Relaxed structures from a DFT study of aniline adsorbed on bare RuAl(110)

They can include metastable forms and reference structures, such as a clean host or a free molecule. Learned potentials proposed many of the starting structures, and made any amorphous part.

A slab (Al32C6H7NRu32), relaxed in r2SCAN+rVV10 with the first 32 atoms held:
78
Lattice="11.9071 0 0 -5.9535 8.4196 0 0 0 27" pbc="T T F"
Al 1.488 0 5
Al 4.465 0 5
Al 7.442 0 5
Al 10.419 0 5
Ru 0 2.105 5
Ru 2.977 2.105 5
Ru 5.954 2.105 5
Ru 8.93 2.105 5
Al -1.488 4.21 5
Al 1.488 4.21 5
Al 4.465 4.21 5
Al 7.442 4.21 5
Ru -2.977 6.315 5
Ru 0 6.315 5
Ru 2.977 6.315 5
Ru 5.954 6.315 5
Ru 0 0 7.105
Ru 2.977 0 7.105
Ru 5.954 0 7.105
Ru 8.93 0 7.105
Al -1.488 2.105 7.105
Al 1.488 2.105 7.105
Al 4.465 2.105 7.105
Al 7.442 2.105 7.105
Ru -2.977 4.21 7.105
Ru 0 4.21 7.105
Ru 2.977 4.21 7.105
Ru 5.954 4.21 7.105
Al -4.465 6.315 7.105
Al -1.488 6.315 7.105
Al 1.488 6.315 7.105
Al 4.465 6.315 7.105
Ru -0.011 2.103 9.185
Ru 2.984 2.097 9.198
Ru 5.967 2.104 9.178
Ru 8.918 2.111 9.181
Al -1.482 4.218 9.188
Al 4.462 4.213 9.2
Al 7.434 4.218 9.184
Ru -2.976 6.318 9.195
Ru 0.001 6.306 9.194
Ru 2.981 6.303 9.199
Ru 5.947 6.32 9.199
Al -4.46 8.404 9.215
Al -1.482 8.408 9.189
Al 1.496 8.415 9.184
Al 4.461 8.416 9.202
Al 1.49 4.212 9.274
Al 1.466 2.09 11.154
Al 4.485 2.128 11.224
Al 10.408 2.115 11.235
Al 1.493 6.332 11.234
Ru 5.974 0.028 11.269
Ru 8.923 0.03 11.292
Al 7.438 2.127 11.302
Ru 5.952 4.214 11.283
Ru 8.928 4.205 11.256
Al -1.478 6.314 11.26
Al 4.447 6.312 11.281
Al 7.447 6.294 11.271
Ru 5.956 8.394 11.318
Ru -2.942 8.383 11.357
Ru -0.022 4.22 11.455
Ru 2.963 4.196 11.489
C 0.744 1.824 13.434
C -0.012 3.075 13.434
N 2.831 0.597 13.503
C 2.125 1.835 13.527
C 2.884 3.067 13.502
C 0.704 4.306 13.52
C 2.166 4.309 13.526
H 0.203 0.872 13.552
H 3.755 0.669 13.912
H -1.012 3.025 13.851
H 3.881 3.032 13.931
H -3.642 8.268 13.948
H 0.212 5.149 13.993
H 2.647 5.153 14.007

A slab (Al32C6H7NRu32), relaxed in r2SCAN+rVV10 with the first 32 atoms held:
78
Lattice="11.9071 0 0 -5.9535 8.4196 0 0 0 27" pbc="T T F"
Al 1.488 0 5
Al 4.465 0 5
Al 7.442 0 5
Al 10.419 0 5
Ru 0 2.105 5
Ru 2.977 2.105 5
Ru 5.954 2.105 5
Ru 8.93 2.105 5
Al -1.488 4.21 5
Al 1.488 4.21 5
Al 4.465 4.21 5
Al 7.442 4.21 5
Ru -2.977 6.315 5
Ru 0 6.315 5
Ru 2.977 6.315 5
Ru 5.954 6.315 5
Ru 0 0 7.105
Ru 2.977 0 7.105
Ru 5.954 0 7.105
Ru 8.93 0 7.105
Al -1.488 2.105 7.105
Al 1.488 2.105 7.105
Al 4.465 2.105 7.105
Al 7.442 2.105 7.105
Ru -2.977 4.21 7.105
Ru 0 4.21 7.105
Ru 2.977 4.21 7.105
Ru 5.954 4.21 7.105
Al -4.465 6.315 7.105
Al -1.488 6.315 7.105
Al 1.488 6.315 7.105
Al 4.465 6.315 7.105
Al 7.435 0.002 9.225
Ru 0.016 2.107 9.172
Ru 2.96 2.103 9.179
Ru 5.941 2.106 9.204
Ru 8.948 2.115 9.168
Al -1.482 4.224 9.204
Al 1.491 4.222 9.192
Al 4.451 4.214 9.192
Ru -2.977 6.3 9.191
Ru 0.005 6.334 9.203
Ru 2.98 6.326 9.189
Ru 5.95 6.29 9.21
Al -4.473 8.405 9.19
Al -1.501 8.412 9.188
Al 4.466 8.413 9.209
Al 7.439 4.215 9.255
Al 7.505 2.104 11.142
Al -1.448 2.089 11.214
Al 4.428 2.09 11.205
Ru 0.01 0.001 11.288
Al 1.494 2.098 11.294
Ru 0.021 4.198 11.28
Ru 2.961 4.23 11.276
Al -1.47 6.321 11.261
Al 1.481 6.311 11.263
Al 4.472 6.317 11.278
Al 7.431 6.299 11.263
Ru -2.997 8.39 11.265
Ru 2.969 8.409 11.323
Ru -2.929 4.234 11.372
Ru 5.923 0.043 11.454
Ru 5.904 4.147 11.476
C 5.232 1.318 13.251
C 5.183 2.834 13.256
C 6.495 0.662 13.447
C 7.712 1.458 13.483
C 7.642 2.85 13.542
C 6.393 3.566 13.502
N 8.815 3.649 13.542
H 4.367 0.859 13.721
H 8.668 0.958 13.665
H 4.282 3.236 13.712
H 9.638 3.176 13.895
H 8.684 4.53 14.027
H 0.56 8.147 14.001
H 6.342 4.495 14.065

A slab (Al32C6H7NRu32), relaxed in rev-vdW-DF2 with the first 32 atoms held:
78
Lattice="11.9714 0 0 -5.9857 8.465 0 0 0 27.1458" pbc="T T F"
Al 1.496 0 5.027
Al 4.489 0 5.027
Al 7.482 0 5.027
Al 10.475 0 5.027
Ru 0 2.116 5.027
Ru 2.993 2.116 5.027
Ru 5.986 2.116 5.027
Ru 8.978 2.116 5.027
Al -1.496 4.233 5.027
Al 1.496 4.233 5.027
Al 4.489 4.233 5.027
Al 7.482 4.233 5.027
Ru -2.993 6.349 5.027
Ru 0 6.349 5.027
Ru 2.993 6.349 5.027
Ru 5.986 6.349 5.027
Ru 0 0 7.143
Ru 2.993 0 7.143
Ru 5.986 0 7.143
Ru 8.978 0 7.143
Al -1.496 2.116 7.143
Al 1.496 2.116 7.143
Al 4.489 2.116 7.143
Al 7.482 2.116 7.143
Ru -2.993 4.233 7.143
Ru 0 4.233 7.143
Ru 2.993 4.233 7.143
Ru 5.986 4.233 7.143
Al -4.489 6.349 7.143
Al -1.496 6.349 7.143
Al 1.496 6.349 7.143
Al 4.489 6.349 7.143
Ru -0.011 2.112 9.231
Ru 2.998 2.11 9.242
Ru 6 2.116 9.227
Ru 8.966 2.123 9.23
Al -1.482 4.239 9.239
Al 4.482 4.234 9.245
Al 7.478 4.241 9.225
Ru -0.003 6.338 9.245
Ru 2.997 6.333 9.247
Ru -2.989 6.351 9.249
Ru 5.979 6.352 9.246
Al -1.496 8.455 9.241
Al 1.503 8.458 9.226
Al 4.479 8.461 9.236
Al 1.495 4.232 9.319
Al -4.477 8.448 9.252
Al 1.471 2.098 11.229
Ru 6.009 0.026 11.314
Ru 8.973 0.022 11.333
Al 4.505 2.135 11.295
Al 10.466 2.118 11.315
Ru 5.991 4.234 11.321
Ru 8.979 4.222 11.303
Al 1.497 6.361 11.308
Ru 5.974 8.423 11.33
Al 7.481 2.134 11.388
Al -1.484 6.349 11.357
Al 4.466 6.333 11.366
Al 7.493 6.324 11.356
Ru -2.974 8.437 11.414
Ru -0.015 4.233 11.514
Ru 2.985 4.215 11.522
N 2.831 0.639 13.572
C 0.761 1.922 13.607
C 2.146 1.9 13.632
C 2.929 3.123 13.563
C 0.027 3.182 13.57
C 0.763 4.408 13.59
C 2.23 4.382 13.582
H 0.2 0.978 13.712
H 3.766 0.683 13.984
H 3.939 3.082 13.981
H -0.985 3.168 13.981
H 0.292 5.283 14.045
H -3.69 8.356 14.02
H 2.734 5.228 14.056

A slab (Al32C6H7NRu32), relaxed in vdW-DF2 with the first 32 atoms held:
78
Lattice="12.2309 0 0 -6.1155 8.6486 0 0 0 27.7344" pbc="T T F"
Al 1.528 0 5.136
Al 4.586 0 5.136
Al 7.644 0 5.136
Al 10.702 0 5.136
Ru 0 2.162 5.136
Ru 3.058 2.162 5.136
Ru 6.116 2.162 5.136
Ru 9.173 2.162 5.136
Al -1.529 4.324 5.136
Al 1.529 4.324 5.136
Al 4.586 4.324 5.136
Al 7.644 4.324 5.136
Ru -3.058 6.487 5.136
Ru 0 6.487 5.136
Ru 3.058 6.487 5.136
Ru 6.116 6.487 5.136
Ru 0 0 7.298
Ru 3.058 0 7.298
Ru 6.116 0 7.298
Ru 9.173 0 7.298
Al -1.528 2.162 7.298
Al 1.529 2.162 7.298
Al 4.586 2.162 7.298
Al 7.644 2.162 7.298
Ru -3.058 4.324 7.298
Ru 0 4.324 7.298
Ru 3.058 4.324 7.298
Ru 6.116 4.324 7.298
Al -4.586 6.487 7.298
Al -1.528 6.487 7.298
Al 1.529 6.487 7.298
Al 4.586 6.487 7.298
Al 7.651 -0.001 9.428
Ru -0.006 2.152 9.432
Ru 3.062 2.152 9.435
Ru 6.12 2.155 9.437
Ru 9.171 2.163 9.437
Al -1.525 4.327 9.43
Al 1.524 4.321 9.427
Al 4.592 4.322 9.429
Al 7.64 4.327 9.429
Ru -3.053 6.497 9.437
Ru 0.003 6.494 9.439
Ru 3.056 6.485 9.436
Ru 6.112 6.495 9.433
Al 4.581 8.647 9.436
Al 4.57 0 9.461
Al -4.57 8.647 9.472
Ru 6.143 0.004 11.572
Ru 9.164 0.001 11.587
Al -1.533 2.171 11.604
Al 1.522 2.174 11.551
Al 4.59 2.159 11.585
Al 7.649 2.173 11.619
Ru -3.056 4.325 11.572
Ru -0.001 4.33 11.582
Ru 3.06 4.325 11.57
Ru 6.113 4.322 11.587
Al -1.526 6.494 11.598
Al 1.531 6.48 11.616
Al 4.579 6.478 11.603
Al 7.644 6.476 11.562
Ru 6.088 8.645 11.591
Ru 3.054 0 11.717
N 2.921 0.053 14.135
H 3.795 0.479 14.434
H -3.17 7.718 14.392
H 6.598 7.645 14.536
C 1.77 0.727 14.694
C 0.542 0.05 14.785
C 1.851 2.08 15.048
H 2.793 2.608 14.964
C 11.633 0.734 15.223
H 10.689 0.205 15.283
C 0.702 2.756 15.48
C -0.525 2.089 15.565
H 0.771 3.806 15.737
H -1.413 2.619 15.884
